Relaxed crystal structures

BSe2 (P21/c), relaxed in r2SCAN+rVV10:
{"group": "P2_1/c", "cell": {"a": 7.234, "b": 11.209, "c": 8.024, "beta": 118.05}, "sites": [["B", "4e", 0.0156, 0.1319, 0.251], ["B", "4e", 0.1819, 0.6343, 0.767], ["Se", "4e", 0.0778, 0.1981, 0.7592], ["Se", "4e", 0.2487, 0.5763, 0.2766], ["Se", "4e", 0.251, 0.0348, 0.2758], ["Se", "4e", 0.4047, 0.7371, 0.7879]]}
